Relaxed structures: Amm2 BaTiO3(010) on F-43m CuBr(110)

1 cell of BaTiO3(010) on 1 of CuBr(110), with [100] along [1-10]; the film is strained by +0.1% and −1.1% in the plane and +0.6% along its normal. The learned potential PET-MAD placed the film on the substrate, for up to three pairs of terminations. DFT then relaxed up to 6 Å on each side of the interface, with the rest of the substrate held and the rest of the film rigid, and the same atoms of each slab alone.

The interface (7 Ba, 12 Br, 12 Cu, 21 O and 7 Ti atoms), relaxed in r2SCAN+rVV10:
59
Lattice="3.9765 0 0 0 5.6236 0 0 0 57.6" pbc="T T F"
Br 0.022 3.847 7.201
Cu 2.013 3.304 8.466
Cu 0.018 5.019 9.244
Br 2.004 1.003 9.346
Cu 1.993 2.685 11.026
Br 0.005 4.041 11.448
Cu 0 0 13.279
Br 1.988 1.406 13.279
Cu 1.988 2.812 15.267
Br 0 4.218 15.267
Cu 0 0 17.256
Br 1.988 1.406 17.256
Cu 1.988 2.812 19.244
Br 0 4.218 19.244
Cu 0 0 21.232
Br 1.988 1.406 21.232
Cu 1.988 2.812 23.22
Br 0 4.218 23.22
Br 1.967 1.371 25.175
Cu 3.958 5.586 25.253
Cu 1.927 2.805 27.137
Br 3.917 4.189 27.234
Br 1.905 1.281 29.046
Cu 3.95 5.467 29.411
O 3.687 4.303 30.898
Ba 1.658 2.841 31.914
O 1.707 0.099 32.243
Ti 3.608 5.473 32.278
O 3.685 1.544 33.456
O 3.673 4.263 33.62
Ti 3.586 2.698 34.938
O 1.711 2.826 34.955
Ba 1.652 5.596 35.01
O 3.666 1.423 36.327
O 3.663 4.238 36.429
O 1.668 0.021 37.807
Ba 1.668 2.759 37.808
Ti 3.656 5.489 37.809
O 3.657 4.278 39.216
O 3.655 1.465 39.251
Ti 3.656 2.677 40.662
O 1.668 2.833 40.66
Ba 1.668 5.57 40.661
O 3.657 1.466 42.068
O 3.655 4.277 42.103
O 1.668 0.021 43.512
Ba 1.668 2.759 43.513
Ti 3.656 5.489 43.514
O 3.657 4.278 44.921
O 3.655 1.465 44.955
Ba 1.67 5.601 46.323
Ti 3.663 2.692 46.382
O 1.665 2.838 46.374
O 3.655 4.274 47.704
O 3.654 1.533 47.833
Ti 3.662 5.392 49.119
O 1.665 0.138 49.206
Ba 1.671 2.797 49.329
O 3.656 4.189 50.373

The strained slab of Amm2 BaTiO3(010) alone (7 Ba, 21 O and 7 Ti atoms), relaxed in r2SCAN+rVV10:
35
Lattice="3.9765 0 0 0 5.6236 0 0 0 33.6" pbc="T T F"
O 3.65 4.158 7.099
Ba 1.655 2.783 8.146
O 1.667 0.11 8.267
Ti 3.644 5.372 8.344
O 3.656 1.515 9.618
O 3.657 4.259 9.768
Ti 3.591 2.672 11.081
O 1.688 2.817 11.084
Ba 1.649 5.583 11.13
O 3.653 1.412 12.471
O 3.652 4.229 12.571
O 1.658 0.011 13.945
Ba 1.659 2.749 13.947
Ti 3.647 5.479 13.948
O 3.646 1.455 15.389
O 3.648 4.268 15.354
Ti 3.647 2.667 16.8
O 1.658 2.823 16.798
Ba 1.659 5.561 16.799
O 3.648 1.456 18.207
O 3.646 4.267 18.241
O 1.658 0.011 19.65
Ba 1.659 2.749 19.651
Ti 3.647 5.479 19.652
O 3.646 1.455 21.094
O 3.648 4.268 21.059
Ti 3.654 2.682 22.52
O 1.655 2.828 22.512
Ba 1.661 5.591 22.461
O 3.645 4.264 23.842
O 3.645 1.523 23.971
O 1.656 0.128 25.344
Ti 3.653 5.383 25.257
Ba 1.662 2.788 25.468
O 3.647 4.179 26.512
